Relaxed structures from a DFT study of Cl on N's site in ScAl7N8 (Cm)

They can include metastable forms and reference structures, such as a clean host or a free molecule. Learned potentials proposed many of the starting structures, and made any amorphous part.

A periodic cell (Al28ClN31Sc4, charge -1, net moment 1 μB), relaxed in DD-RSH-CAM:
64
Lattice="-5.0116 6.3218 5.4805 5.0116 6.3218 -5.4805 -5.0257 6.3218 -5.484" pbc="T T T"
Al 0.085 11.008 -8.106
N -0.626 9.443 -7.36
Al -2.417 12.64 -7.364
Al -2.511 9.488 -7.303
N -0.505 12.636 -7.282
N -2.896 6.324 -5.483
Sc 4.88 6.341 -5.468
Al -4.96 9.538 -5.46
N -3.057 9.551 -5.475
Sc -4.975 12.64 -5.482
N -2.911 12.642 -5.51
Al -4.937 15.73 -5.472
N -3.04 15.727 -5.517
Al -0.948 6.322 -5.434
Sc 0.033 9.379 -5.438
N 2.125 9.425 -5.429
Al -2.428 14.203 -4.578
Al 2.814 7.849 -4.544
N -5.585 10.999 -4.495
Al -2.431 11.094 -4.549
N -0.553 11.108 -4.541
N -5.595 14.283 -4.505
N -0.84 7.882 -4.404
Al -2.695 8 -4.44
N -5.325 8.081 -4.408
N -5.273 17.185 -4.424
Al 0.004 4.762 -2.753
Al 0.016 7.873 -2.756
N 1.963 7.885 -2.774
Al 0.068 11.018 -2.787
N -3.072 14.233 -2.774
N 1.95 4.733 -2.726
Al -5.003 11.085 -2.721
N -3.043 11.11 -2.711
Al -5.018 14.209 -2.733
N -3.064 4.699 -2.582
Al -4.948 7.946 -2.624
N -3.078 7.947 -2.58
Al -7.632 12.635 -1.953
N -0.429 12.613 -2.05
N -0.592 6.32 -1.917
Al -7.503 9.458 -1.86
N -5.618 9.523 -1.874
N -5.766 12.64 -1.926
Al -2.298 12.724 -1.907
Al -2.394 3.092 -1.766
N -0.492 3.158 -1.816
Al -2.477 6.322 -1.792
Al -2.4 9.543 -1.772
N -0.498 9.476 -1.818
Al -4.962 6.317 0.042
Cl -3.807 12.695 -0.049
N -3.012 6.327 0.052
Sc -4.971 9.584 0.05
N -2.863 9.576 0.06
Al -2.433 4.701 0.936
N -5.558 7.85 0.946
Al -2.435 7.946 0.939
Al -7.724 10.958 1.028
N -5.85 11.079 1.066
Al -2.158 11.077 1.054
N -3.075 4.686 2.715
Al -4.951 7.918 2.709
N -3.082 7.943 2.724

A periodic cell (Al28ClN31Sc4, charge -2, net moment 2 μB), relaxed in DD-RSH-CAM:
64
Lattice="-5.0116 6.3218 5.4805 5.0116 6.3218 -5.4805 -5.0257 6.3218 -5.484" pbc="T T T"
Al 0.086 11.011 -8.107
N -0.614 9.439 -7.37
Al -2.409 12.642 -7.411
Al -2.498 9.505 -7.343
N -0.497 12.644 -7.288
Al -4.938 9.551 -5.481
N -3.04 9.568 -5.517
Sc -4.958 12.643 -5.499
N -2.898 12.642 -5.536
Al -4.94 15.733 -5.486
N -3.044 15.713 -5.522
Al -0.977 6.313 -5.438
Sc 0.033 9.366 -5.445
N 2.127 9.418 -5.428
Al -2.424 11.094 -4.573
N -0.544 11.105 -4.56
Al -2.424 14.193 -4.575
Al 2.86 7.84 -4.543
Al -2.745 8.002 -4.458
N -5.587 11.008 -4.517
N -5.586 14.278 -4.518
N -0.867 7.883 -4.419
N -5.245 8.11 -4.414
N -5.224 17.177 -4.416
N 1.954 4.74 -2.776
Al 0.004 4.764 -2.774
Al 0.01 7.874 -2.777
N 1.956 7.9 -2.777
Al 0.075 11.026 -2.801
N -3.055 11.091 -2.759
N -3.057 14.195 -2.759
Al -5.004 11.088 -2.738
Al -5.005 14.199 -2.74
N -3.063 4.692 -2.565
N -3.061 7.949 -2.574
Al -4.925 7.955 -2.63
N -0.374 12.643 -2.109
Al -7.657 12.644 -1.961
N -0.587 6.321 -1.928
Al -7.507 9.458 -1.862
N -5.622 9.527 -1.886
N -5.783 12.645 -1.943
Al -2.391 3.07 -1.765
N -0.489 3.164 -1.831
Al -2.473 6.321 -1.796
N -0.488 9.475 -1.837
Al -2.389 9.571 -1.768
Al -2.255 12.645 -1.841
Al -4.958 6.322 0.033
N -3.009 6.321 0.048
Sc -4.974 9.603 0.038
N -7.923 12.645 -0.021
Cl -3.842 12.608 -0.039
Sc -0.191 12.645 -0.021
N -2.877 9.542 0.052
Al -2.432 4.697 0.925
N -5.555 7.861 0.92
Al -2.431 7.943 0.925
Al -2.147 11.122 0.939
Al -7.779 10.958 1.024
N -5.896 11.069 1.07
N -3.068 4.684 2.703
Al -4.937 7.938 2.679
N -3.068 7.959 2.702

A periodic cell (Al28ClN31Sc4, charge -3, net moment 1 μB), relaxed in DD-RSH-CAM:
64
Lattice="-5.0116 6.3218 5.4805 5.0116 6.3218 -5.4805 -5.0257 6.3218 -5.484" pbc="T T T"
Al 0.086 11.012 -8.106
Al -2.398 12.64 -7.464
N -0.602 9.433 -7.368
Al -2.489 9.517 -7.366
N -0.486 12.644 -7.278
Al -2.503 15.78 -7.33
N -3.037 9.584 -5.552
N -2.884 12.641 -5.551
Cl 1.134 6.365 -5.498
Al -4.929 9.563 -5.498
Sc -4.941 12.646 -5.508
Al -4.935 15.738 -5.485
N -3.037 15.703 -5.511
Al -1.002 6.33 -5.426
Sc 0.04 9.343 -5.439
N 2.145 9.396 -5.411
Al -2.419 11.087 -4.596
N -0.536 11.092 -4.563
Al -2.421 14.179 -4.564
Al 2.887 7.802 -4.478
Al -2.817 8.017 -4.453
N -5.591 11.015 -4.533
N -5.582 14.277 -4.521
N -0.92 7.906 -4.404
N -5.152 8.133 -4.413
N -5.171 17.178 -4.413
N 1.939 4.737 -2.79
Al 0.001 4.767 -2.781
Al -0.015 7.88 -2.773
Al 0.085 11.022 -2.799
Al -5.015 11.085 -2.751
N -3.08 11.065 -2.808
N 1.927 7.92 -2.745
Al -4.998 14.184 -2.736
N -3.047 14.164 -2.746
Al -4.91 7.956 -2.618
N -3.061 4.683 -2.544
N -3.054 7.955 -2.54
N -0.315 12.656 -2.139
Al -7.686 12.646 -1.962
N -0.594 6.319 -1.926
N -5.631 9.525 -1.89
N -5.802 12.638 -1.948
Al -2.391 3.045 -1.757
N -0.495 3.162 -1.84
Al -2.478 6.32 -1.785
N -0.485 9.475 -1.832
Al -2.21 12.534 -1.804
Al -2.383 9.614 -1.737
Al -4.957 6.319 0.04
Sc -4.991 9.608 0.039
N -7.93 12.646 -0.025
Sc -0.206 12.64 -0.026
N -3.011 6.313 0.06
N -2.909 9.53 0.066
Al -2.431 4.687 0.924
N -5.555 7.862 0.916
Al -2.432 7.947 0.923
Al -2.146 11.197 0.852
Al -7.814 10.963 1.03
N -5.915 11.08 1.07
N -3.061 4.674 2.701
Al -4.924 7.949 2.669
N -3.057 7.97 2.695

A periodic cell (Al28ClN31Sc4, charge -4), relaxed in DD-RSH-CAM:
64
Lattice="-5.0116 6.3218 5.4805 5.0116 6.3218 -5.4805 -5.0257 6.3218 -5.484" pbc="T T T"
Al 0.117 11.008 -8.102
Al -2.384 12.642 -7.524
N -0.61 9.438 -7.387
Al -2.493 9.525 -7.374
Al -2.494 15.759 -7.373
N -0.472 12.641 -7.279
N -3.02 9.6 -5.561
N -2.876 12.642 -5.578
N -3.019 15.686 -5.559
Al -4.913 9.555 -5.511
Sc -4.928 12.642 -5.521
Al -4.913 15.729 -5.509
Al -1.034 6.322 -5.432
Sc 0.008 9.347 -5.448
N 2.092 9.434 -5.411
Al 2.882 7.774 -4.631
Al -2.422 11.101 -4.591
N -0.543 11.099 -4.565
Al -2.422 14.181 -4.59
Al -2.859 8.016 -4.452
N -5.59 11.008 -4.549
N -5.59 14.275 -4.548
N -0.94 7.899 -4.412
N -5.044 8.128 -4.413
N -5.051 17.156 -4.413
N 1.928 4.729 -2.798
Al -0.01 4.765 -2.796
Al -0.012 7.876 -2.794
N 1.926 7.911 -2.796
Al 0.093 11.011 -2.81
Al -5.008 11.093 -2.76
N -3.074 11.095 -2.801
Al -5.007 14.189 -2.758
N -3.073 14.188 -2.8
Al -4.894 7.953 -2.62
N -3.037 4.678 -2.519
N -3.038 7.962 -2.515
N -0.24 12.641 -2.148
Al -7.724 12.641 -1.967
N -5.818 12.641 -1.966
N -0.586 6.32 -1.932
N -5.623 9.523 -1.908
N -0.479 3.169 -1.849
Al -2.47 6.32 -1.78
N -0.48 9.471 -1.847
Al -2.375 2.992 -1.729
Al -2.376 9.648 -1.728
Al -2.172 12.64 -1.733
Al -4.954 6.319 0.04
Sc -5.006 9.611 0.032
N -7.942 12.641 -0.037
Sc -0.223 12.642 -0.025
Cl -3.909 12.659 -0.021
N -3.009 6.32 0.065
N -2.922 9.528 0.07
Al -2.131 11.189 0.848
Al -2.437 4.689 0.914
N -5.555 7.86 0.916
Al -2.437 7.951 0.914
Al -7.867 10.947 1.028
N -5.945 11.066 1.065
N -3.051 4.66 2.686
Al -4.918 7.95 2.671
N -3.05 7.979 2.686

A periodic cell (Al28ClN31Sc4, charge +1, net moment 1 μB), relaxed in DD-RSH-CAM:
64
Lattice="-5.0116 6.3218 5.4805 5.0116 6.3218 -5.4805 -5.0257 6.3218 -5.484" pbc="T T T"
Al 0.048 11.045 -8.193
N -0.645 9.48 -7.413
Al -2.523 9.444 -7.289
Al -2.423 12.641 -7.309
N -0.525 12.642 -7.312
Cl 1.927 6.32 -5.452
Al -4.978 9.498 -5.475
N -3.054 9.472 -5.468
Sc 0.012 9.466 -5.49
N 2.084 9.504 -5.479
Sc -5.012 12.642 -5.491
N -2.947 12.642 -5.495
Al -4.978 15.785 -5.475
N -3.054 15.811 -5.469
N -2.698 6.319 -5.4
Al -0.744 6.32 -5.45
Al -2.467 11.052 -4.594
Al -2.467 14.232 -4.594
N -0.626 7.867 -4.458
N -5.525 8.002 -4.494
Al -2.506 7.959 -4.453
N -5.614 10.977 -4.52
N -0.593 11.134 -4.522
N -5.614 14.306 -4.52
N -5.525 17.281 -4.494
Al 2.717 8.226 -4.344
N -3.118 11.02 -2.784
Al 0.032 11.083 -2.753
N -3.119 14.263 -2.784
N -3.08 4.713 -2.672
N 1.951 4.728 -2.694
Al 0.028 4.752 -2.731
Al -4.963 7.916 -2.713
N -3.079 7.927 -2.672
Al 0.029 7.887 -2.731
N 1.952 7.91 -2.694
Al -5.043 11.048 -2.749
Al -5.043 14.235 -2.749
Al -2.464 12.641 -2.222
N -0.684 12.642 -2.026
N -0.608 6.32 -1.936
N -5.656 9.482 -1.933
Al -7.605 12.641 -1.857
N -5.64 12.641 -1.865
Al -2.42 3.146 -1.822
N -0.52 3.149 -1.827
Al -2.495 6.32 -1.834
Al -7.534 9.517 -1.809
Al -2.42 9.494 -1.821
N -0.52 9.491 -1.827
Sc -9.946 12.641 -0.094
Al -5 6.319 0.022
N -3.046 6.32 0.005
Sc -5 9.495 -0.01
N -2.928 9.457 0.002
Al -2.462 4.767 0.92
Al -2.462 7.872 0.921
N -5.605 7.827 0.958
Al -7.518 11.001 1.028
N -5.638 11.095 1.022
Al -2.294 10.736 1.136
N -3.082 4.727 2.717
Al -4.98 7.879 2.727
N -3.083 7.912 2.717
